Relaxed structures: I4/mcm W2B(001) on Fm-3m Cu(100)

1 cell of W2B(001) on 5 of Cu(100), with [100] along [01-3]; the film is strained by +1.8% and +1.8% in the plane and −1.1% along its normal. The learned potential PET-MAD placed the film on the substrate, for up to three pairs of terminations. DFT then relaxed up to 6 Å on each side of the interface, with the rest of the substrate held and the rest of the film rigid, and the same atoms of each slab alone.

The interface (10 B, 35 Cu and 20 W atoms), relaxed in r2SCAN+rVV10:
65
Lattice="2.5239 5.0479 0 -5.0479 2.5239 0 0 0 35.84" pbc="T T F"
Cu -2.524 2.523 6.633
Cu 0 2.523 6.633
Cu -2.524 5.047 6.633
Cu 0 5.047 6.633
Cu -2.524 7.57 6.633
Cu -1.263 1.261 8.351
Cu -3.787 3.784 8.351
Cu -1.263 3.784 8.351
Cu 1.261 3.784 8.351
Cu -1.263 6.308 8.351
Cu 0.001 0.001 10.129
Cu -2.523 2.525 10.129
Cu 0.001 2.525 10.129
Cu -2.523 5.049 10.129
Cu 0.001 5.049 10.129
Cu -1.262 1.262 11.883
Cu -3.786 3.786 11.883
Cu -1.262 3.786 11.883
Cu 1.262 3.786 11.883
Cu -1.262 6.31 11.883
Cu -2.523 5.048 13.645
Cu -5.044 2.53 13.658
Cu -2.526 2.518 13.658
Cu -0.005 2.528 13.658
Cu 0.007 5.045 13.658
Cu -1.26 1.263 15.434
Cu -3.78 3.804 15.418
Cu -1.277 3.792 15.418
Cu 1.281 3.782 15.418
Cu -1.265 6.294 15.418
Cu -2.535 2.537 17.176
Cu 0.014 2.538 17.176
Cu -0.01 5.035 17.177
Cu -2.508 7.561 17.177
Cu -2.521 5.049 17.321
W -1.324 3.482 19.267
W -4.086 3.852 19.267
W 1.33 4.091 19.267
W -0.954 6.247 19.268
B -1.258 1.263 20.203
B -2.52 5.049 20.612
W 0.374 2.471 21.581
W -2.466 2.895 21.581
W -0.366 5.103 21.581
W -2.573 7.203 21.581
B -2.52 5.049 22.617
B -1.258 1.263 22.909
W -1.289 3.394 23.928
W -4.175 3.819 23.928
W 1.297 4.18 23.928
W -0.865 6.28 23.928
B -1.258 1.262 25.005
B -2.519 5.05 25.134
W 0.424 2.491 26.279
W -2.486 2.946 26.278
W -0.414 5.082 26.278
W -2.554 7.155 26.277
B -1.258 1.264 27.406
B -2.52 5.05 27.361
W -1.303 3.355 28.598
W -4.215 3.834 28.598
W 1.31 4.224 28.597
W -0.82 6.269 28.596
B -1.257 1.262 29.282
B -2.517 5.052 29.267

The strained slab of I4/mcm W2B(001) alone (10 B and 20 W atoms), relaxed in r2SCAN+rVV10:
30
Lattice="2.5239 5.0479 0 -5.0479 2.5239 0 0 0 23.04" pbc="T T F"
W -1.344 3.477 6.542
W -4.092 3.88 6.542
W 1.359 4.104 6.542
W -0.941 6.224 6.542
B -1.255 1.266 7.296
B -2.517 5.052 7.815
W 0.384 2.461 8.795
W -2.449 2.906 8.796
W -0.37 5.12 8.796
W -2.584 7.199 8.796
B -2.517 5.053 9.861
B -1.254 1.266 10.117
W -1.285 3.398 11.157
W -4.17 3.821 11.157
W 1.299 4.182 11.157
W -0.863 6.285 11.157
B -1.255 1.266 12.228
B -2.516 5.054 12.358
W 0.427 2.494 13.503
W -2.482 2.949 13.501
W -0.411 5.086 13.501
W -2.55 7.159 13.501
B -1.255 1.267 14.629
B -2.517 5.053 14.585
W -1.3 3.358 15.821
W -4.212 3.837 15.822
W 1.313 4.227 15.82
W -0.817 6.272 15.82
B -1.254 1.266 16.506
B -2.514 5.055 16.491

The interface (10 B, 35 Cu and 20 W atoms), relaxed in r2SCAN+rVV10:
65
Lattice="2.5239 5.0479 0 -5.0479 2.5239 0 0 0 35.84" pbc="T T F"
Cu -2.524 2.523 6.596
Cu 0 2.523 6.596
Cu -2.524 5.047 6.596
Cu 0 5.047 6.596
Cu -2.524 7.57 6.596
Cu -1.263 1.261 8.314
Cu -3.787 3.784 8.314
Cu -1.263 3.784 8.314
Cu 1.261 3.784 8.314
Cu -1.263 6.308 8.314
Cu 0.001 0.001 10.092
Cu -2.523 2.525 10.092
Cu 0.001 2.525 10.092
Cu -2.523 5.049 10.092
Cu 0.001 5.049 10.092
Cu -1.262 1.262 11.846
Cu -3.786 3.786 11.846
Cu -1.262 3.786 11.846
Cu 1.262 3.786 11.846
Cu -1.262 6.31 11.846
Cu 0 0 13.608
Cu -2.522 2.521 13.619
Cu 0.004 2.526 13.619
Cu -2.527 5.046 13.619
Cu -0.001 5.051 13.619
Cu -1.246 1.252 15.385
Cu -3.795 3.771 15.385
Cu -1.261 3.786 15.365
Cu 1.273 3.801 15.385
Cu -1.276 6.32 15.385
Cu -2.554 2.497 17.134
Cu 0.028 2.493 17.134
Cu -2.55 5.08 17.134
Cu 0.033 5.075 17.134
Cu -5.046 2.524 17.341
B -1.26 3.786 18.374
W -1.204 1.621 19.259
W -3.425 3.729 19.259
W 0.905 3.843 19.258
W -1.317 5.952 19.258
B -1.26 3.786 20.243
B -5.046 2.524 20.551
W -0.049 2.148 21.577
W -2.899 2.576 21.578
W 0.379 4.997 21.577
W -2.47 5.426 21.577
B -5.045 2.525 22.631
B -1.26 3.786 22.885
W -1.225 1.662 23.919
W -3.383 3.753 23.922
W 0.865 3.823 23.922
W -1.298 5.909 23.922
B -1.262 3.785 24.993
B 0 0 25.116
W -0.041 2.098 26.284
W -2.95 2.562 26.283
W 0.427 5.005 26.286
W -2.484 5.473 26.284
B -1.261 3.783 27.439
B 0 0 27.469
W -1.204 1.722 28.573
W -3.325 3.727 28.569
W 0.802 3.85 28.576
W -1.328 5.848 28.572
B -1.263 3.783 29.317

The strained slab of I4/mcm W2B(001) alone (10 B and 20 W atoms), relaxed in r2SCAN+rVV10:
30
Lattice="2.5239 5.0479 0 -5.0479 2.5239 0 0 0 24" pbc="T T F"
B -1.258 3.789 6.604
W -1.192 1.703 7.359
W -3.344 3.722 7.359
W 0.828 3.856 7.358
W -1.326 5.875 7.358
B -5.044 2.527 8.53
B -1.258 3.789 8.463
W -0.044 2.12 9.648
W -2.928 2.575 9.649
W 0.411 5.003 9.647
W -2.473 5.458 9.648
B -5.044 2.527 10.755
B -1.259 3.788 10.959
W -1.223 1.664 11.999
W -3.381 3.755 12.001
W 0.867 3.826 12.001
W -1.296 5.911 12.001
B -1.261 3.787 13.072
B 0.001 0.003 13.195
W -0.039 2.1 14.363
W -2.948 2.564 14.362
W 0.429 5.008 14.366
W -2.482 5.476 14.363
B 0.001 0.002 15.549
B -1.26 3.786 15.519
W -3.323 3.729 16.648
W -1.203 1.724 16.652
W 0.803 3.852 16.655
W -1.327 5.85 16.652
B -1.261 3.785 17.396

The interface (10 B, 35 Cu and 20 W atoms), relaxed in r2SCAN+rVV10:
65
Lattice="2.5239 5.0479 0 -5.0479 2.5239 0 0 0 35.84" pbc="T T F"
Cu -2.524 2.523 6.877
Cu 0 2.523 6.877
Cu -2.524 5.047 6.877
Cu 0 5.047 6.877
Cu -2.524 7.57 6.877
Cu -1.263 1.261 8.595
Cu -3.787 3.784 8.595
Cu -1.263 3.784 8.595
Cu 1.261 3.784 8.595
Cu -1.263 6.308 8.595
Cu 0.001 0.001 10.373
Cu -2.523 2.525 10.373
Cu 0.001 2.525 10.373
Cu -2.523 5.049 10.373
Cu 0.001 5.049 10.373
Cu -1.262 1.262 12.127
Cu -3.786 3.786 12.127
Cu -1.262 3.786 12.127
Cu 1.262 3.786 12.127
Cu -1.262 6.31 12.127
Cu -5.045 2.523 13.894
Cu -2.524 2.522 13.894
Cu 0.001 2.525 13.919
Cu -0.002 5.049 13.894
Cu -2.522 5.051 13.894
Cu -1.289 1.244 15.664
Cu -3.767 3.759 15.664
Cu -1.278 3.816 15.665
Cu 1.292 3.803 15.666
Cu -1.261 6.31 15.693
Cu -0.001 2.523 17.286
Cu -0.019 0.028 17.517
Cu -2.496 2.549 17.515
Cu -2.549 5.026 17.519
Cu 0.028 5.023 17.517
B -1.255 6.313 18.82
B 0.01 2.53 19.195
W -1.666 1.29 19.74
W -3.801 3.377 19.741
W 1.683 3.768 19.744
W -1.231 4.203 19.743
B -1.253 6.314 20.8
B 0.009 2.528 21.03
W 0.048 0.394 22.08
W -2.126 2.49 22.079
W -0.029 4.663 22.08
W -2.905 5.091 22.081
B 0.009 2.529 23.142
B -1.253 6.314 23.375
W -1.653 1.303 24.42
W -3.815 3.389 24.421
W 1.671 3.756 24.421
W -1.218 4.189 24.418
B -1.256 6.313 25.453
B 0.006 2.527 25.72
W 0.062 0.387 26.782
W -2.133 2.471 26.784
W -0.049 4.668 26.779
W -2.899 5.106 26.78
B 0.006 2.527 27.772
B -1.253 6.308 28.243
W -1.566 1.37 29.038
W -3.895 3.472 29.04
W 1.586 3.675 29.036
W -1.156 4.102 29.03

The strained slab of I4/mcm W2B(001) alone (10 B and 20 W atoms), relaxed in r2SCAN+rVV10:
30
Lattice="2.5239 5.0479 0 -5.0479 2.5239 0 0 0 23.04" pbc="T T F"
B 0.012 2.532 6.525
B -1.25 6.318 6.51
W -1.684 1.321 7.223
W -3.824 3.359 7.223
W 1.709 3.743 7.223
W -1.198 4.229 7.223
B -1.25 6.318 8.387
B 0.012 2.532 8.463
W 0.065 0.422 9.55
W -2.098 2.48 9.549
W -0.04 4.643 9.55
W -2.926 5.109 9.55
B 0.013 2.533 10.649
B -1.25 6.317 10.844
W -1.649 1.307 11.892
W -3.811 3.393 11.892
W 1.675 3.76 11.893
W -1.215 4.193 11.89
B -1.252 6.317 12.925
B 0.01 2.53 13.191
W 0.066 0.39 14.254
W -2.13 2.475 14.256
W -0.045 4.672 14.25
W -2.896 5.11 14.252
B 0.01 2.531 15.243
B -1.25 6.311 15.715
W -1.562 1.374 16.51
W -3.891 3.476 16.512
W 1.589 3.679 16.508
W -1.152 4.106 16.502
